Relaxed crystal structures

MoFeGe (F-43m), relaxed in r2SCAN+rVV10:
{"group": "F-43m", "cell": {"a": 5.567}, "sites": [["Mo", "4a", 0, 0, 0], ["Ge", "4b", 0.5, 0.5, 0.5], ["Fe", "4c", 0.25, 0.25, 0.25]]}

TiMoCo2Ge2 (I-42d), relaxed in r2SCAN+rVV10:
{"group": "I-42d", "cell": {"a": 5.565, "c": 11.141}, "sites": [["Ti", "4a", 0, 0, 0], ["Mo", "4b", 0, 0, 0.5], ["Co", "8d", 0.2604, 0.25, 0.125], ["Ge", "8c", 0, 0, 0.2469]]}

TiMoCo2Si2 (I-42d), relaxed in r2SCAN+rVV10:
{"group": "I-42d", "cell": {"a": 5.49, "c": 10.987}, "sites": [["Ti", "4a", 0, 0, 0], ["Mo", "4b", 0, 0, 0.5], ["Co", "8d", 0.2589, 0.25, 0.125], ["Si", "8c", 0, 0, 0.248]]}

MgMo3Co4Ge4 (P-43m), relaxed in r2SCAN+rVV10:
{"group": "P-43m", "cell": {"a": 5.591}, "sites": [["Mg", "1a", 0, 0, 0], ["Mo", "3c", 0, 0.5, 0.5], ["Co", "4e", 0.2619, 0.2619, 0.2619], ["Ge", "1b", 0.5, 0.5, 0.5], ["Ge", "3d", 0.5, 0, 0]]}

MgMo3Co4Ge4 (I-42m), relaxed in r2SCAN+rVV10:
{"group": "I-42m", "cell": {"a": 5.587, "c": 11.184}, "sites": [["Mg", "2a", 0, 0, 0], ["Mo", "2b", 0, 0, 0.5], ["Mo", "4d", 0, 0.5, 0.25], ["Co", "8i", 0.2643, 0.2643, 0.1311], ["Ge", "4c", 0, 0.5, 0], ["Ge", "4e", 0, 0, 0.2426]]}

ScMo2Co3Ge3 (Imm2), relaxed in r2SCAN+rVV10:
{"group": "Imm2", "cell": {"a": 3.982, "b": 11.945, "c": 5.612}, "sites": [["Sc", "2a", 0, 0, 0], ["Mo", "4d", 0, 0.3341, -0.008], ["Co", "2b", 0, 0.5, 0.7719], ["Co", "4d", 0, 0.8255, 0.7317], ["Ge", "2a", 0, 0, 0.5027], ["Ge", "4d", 0, 0.3347, 0.4897]]}

Mo3Co4ZnGe4 (I-42m), relaxed in r2SCAN+rVV10:
{"group": "I-42m", "cell": {"a": 5.567, "c": 11.118}, "sites": [["Zn", "2a", 0, 0, 0], ["Mo", "2b", 0, 0, 0.5], ["Mo", "4d", 0, 0.5, 0.25], ["Co", "8i", 0.2623, 0.2623, 0.1301], ["Ge", "4c", 0, 0.5, 0], ["Ge", "4e", 0, 0, 0.2411]]}

LiMo4Co5Ge5 (I-4), relaxed in r2SCAN+rVV10:
{"group": "I-4", "cell": {"a": 8.783, "c": 5.56}, "sites": [["Li", "2a", 0, 0, 0], ["Mo", "8g", 0.2007, 0.401, -0.004], ["Co", "2c", 0, 0.5, 0.25], ["Co", "8g", 0.2116, 0.8931, 0.2678], ["Ge", "2b", 0, 0, 0.5], ["Ge", "8g", 0.2102, 0.4073, 0.4939]]}

TiMoCo2Ge2 (P-4m2), relaxed in r2SCAN+rVV10:
{"group": "P-4m2", "cell": {"a": 3.94, "c": 5.559}, "sites": [["Ti", "1a", 0, 0, 0], ["Mo", "1c", 0.5, 0.5, 0.5], ["Co", "2g", 0, 0.5, 0.2587], ["Ge", "1b", 0.5, 0.5, 0], ["Ge", "1d", 0, 0, 0.5]]}

TiMoCo2Ge2 (Pmn21), relaxed in r2SCAN+rVV10:
{"group": "Pmn2_1", "cell": {"a": 3.679, "b": 6.166, "c": 6.996}, "sites": [["Ti", "2a", 0, 0.7713, 0.675], ["Mo", "2a", 0, 0.2743, 0.802], ["Co", "2a", 0, 0.892, 0.0468], ["Co", "2a", 0, 0.3854, 0.4213], ["Ge", "2a", 0, 0.5165, 0.1034], ["Ge", "2a", 0, 0.0119, 0.3665]]}

TiMoCo2Ge2 (P-42c), relaxed in r2SCAN+rVV10:
{"group": "P-42c", "cell": {"a": 5.566, "c": 11.143}, "sites": [["Ti", "2e", 0, 0, 0], ["Ti", "2b", 0.5, 0, 0.25], ["Mo", "2f", 0.5, 0.5, 0], ["Mo", "2d", 0, 0.5, 0.25], ["Co", "8n", 0.2492, 0.2595, 0.125], ["Ge", "2a", 0, 0, 0.25], ["Ge", "2c", 0.5, 0.5, 0.25], ["Ge", "4m", 0, 0.5, 0.9969]]}
